Relaxed structures: R-3c GaF3(01-12) on R-3c TeO3(01-12)

1 cell of GaF3(01-12) on 1 of TeO3(01-12), with [2-1-10] along [2-1-10]; the film is strained by +1.1% and −0.5% in the plane and +0.2% along its normal. The learned potential PET-MAD placed the film on the substrate, for up to three pairs of terminations. DFT then relaxed up to 6 Å on each side of the interface, with the rest of the substrate held and the rest of the film rigid, and the same atoms of each slab alone.

The interface (36 F, 12 Ga, 36 O and 12 Te atoms), relaxed in r2SCAN+rVV10:
96
Lattice="4.883 0 0 0 5.1811 0 0 0 56" pbc="T T F"
O 1.808 4.127 6.632
O 3.468 2.418 7.803
O 4.136 5.045 7.906
Te 2.454 4.055 8.307
Te 4.869 1.45 8.656
O 1.648 0.573 8.941
O 0.911 3.06 9.036
O 3.135 3.898 10.173
O 4.087 1.294 10.34
O 1.568 2.102 11.515
O 0.856 4.711 11.499
Te 2.444 3.747 12.009
Te 0.004 1.151 12.088
O 3.319 0.186 12.564
O 4.005 2.777 12.564
O 0.686 1.013 13.839
O 1.755 3.604 13.839
O 3.319 1.84 15.114
O 4.005 4.431 15.114
Te 0 0.869 15.613
Te 2.442 3.459 15.613
O 0.877 2.487 16.112
O 1.564 5.078 16.112
O 4.196 0.724 17.387
O 3.128 3.314 17.387
O 1.564 1.551 18.662
O 0.877 4.141 18.662
Te 0 0.579 19.161
Te 2.442 3.17 19.161
O 4.005 2.198 19.66
O 3.319 4.788 19.66
O 0.686 0.434 20.935
O 1.755 3.025 20.935
O 3.319 1.261 22.21
O 4.005 3.852 22.21
Te 4.881 0.289 22.735
Te 2.44 2.882 22.7
O 0.876 1.919 23.222
O 1.574 4.503 23.224
O 4.198 0.146 24.528
O 3.159 2.735 24.463
O 1.545 0.98 25.763
O 0.849 3.534 25.763
Te 2.436 2.589 26.202
Te 4.876 5.168 26.345
O 3.945 1.617 26.822
O 3.268 4.184 26.794
F 1.763 2.439 28.044
O 0.658 5.033 28.049
F 3.271 0.678 29.43
F 3.92 3.247 29.407
Ga 4.861 4.868 29.778
Ga 2.422 2.262 29.938
F 0.87 1.294 30.32
F 1.505 3.845 30.304
F 4.27 4.698 31.595
F 3.091 2.106 31.67
F 1.528 0.35 32.935
F 0.899 2.939 32.932
Ga 2.429 1.938 33.42
Ga 4.87 4.53 33.382
F 3.968 0.938 33.871
F 3.336 3.53 33.87
F 1.78 1.768 35.164
F 0.642 4.356 35.163
F 3.969 2.589 36.456
F 3.337 5.18 36.455
Ga 2.432 1.584 36.933
Ga 4.874 4.174 36.933
F 0.895 0.579 37.409
F 1.527 3.167 37.41
F 3.084 1.405 38.702
F 4.221 3.998 38.702
F 0.895 2.228 39.994
F 1.527 4.819 39.995
Ga 2.432 1.222 40.472
Ga 4.874 3.813 40.471
F 3.968 0.216 40.948
F 3.336 2.809 40.948
F 1.78 1.047 42.241
F 0.642 3.635 42.241
F 3.969 1.868 43.534
F 3.337 4.458 43.533
Ga 2.425 0.871 43.967
Ga 4.862 3.454 44.046
F 1.523 2.45 44.485
F 0.905 5.045 44.477
F 3.141 0.713 45.693
F 4.27 3.295 45.854
F 0.861 1.522 47.117
F 1.442 4.227 47.118
Ga 2.426 0.578 47.38
Ga 4.825 3.142 47.72
F 3.238 2.086 48.041
F 3.778 4.726 48.092
F 0.59 3.014 49.335

The strained slab of R-3c GaF3(01-12) alone (36 F and 12 Ga atoms), relaxed in r2SCAN+rVV10:
48
Lattice="4.883 0 0 0 5.1811 0 0 0 34.56" pbc="T T F"
F 1.829 2.373 6.647
F 3.521 0.656 7.887
F 4.063 3.297 7.943
Ga 2.476 2.242 8.262
Ga 4.872 4.806 8.602
F 0.973 1.155 8.863
F 1.555 3.862 8.863
F 3.029 2.089 10.129
F 4.156 4.67 10.29
F 1.51 0.34 11.504
F 0.897 2.934 11.499
Ga 2.438 1.929 11.937
Ga 4.877 4.512 12.015
F 3.963 0.922 12.449
F 3.331 3.515 12.449
F 1.775 1.752 13.742
F 0.637 4.341 13.742
F 3.964 2.573 15.035
F 3.332 5.164 15.034
Ga 2.427 1.568 15.511
Ga 4.869 4.158 15.511
F 0.89 0.563 15.988
F 1.522 3.152 15.988
F 3.079 1.389 17.281
F 4.216 3.982 17.281
F 0.89 2.213 18.573
F 1.522 4.803 18.573
Ga 4.869 3.798 19.05
Ga 2.427 1.207 19.05
F 3.963 0.2 19.527
F 3.331 2.793 19.526
F 1.775 1.031 20.82
F 0.637 3.619 20.819
F 3.964 1.852 22.112
F 3.332 4.443 22.111
Ga 2.42 0.855 22.546
Ga 4.857 3.438 22.625
F 1.518 2.434 23.064
F 0.9 5.029 23.055
F 3.136 0.697 24.271
F 4.265 3.279 24.432
F 0.857 1.507 25.695
F 1.437 4.212 25.697
Ga 2.421 0.562 25.959
Ga 4.82 3.126 26.298
F 3.233 2.07 26.619
F 3.773 4.711 26.67
F 0.585 2.998 27.913
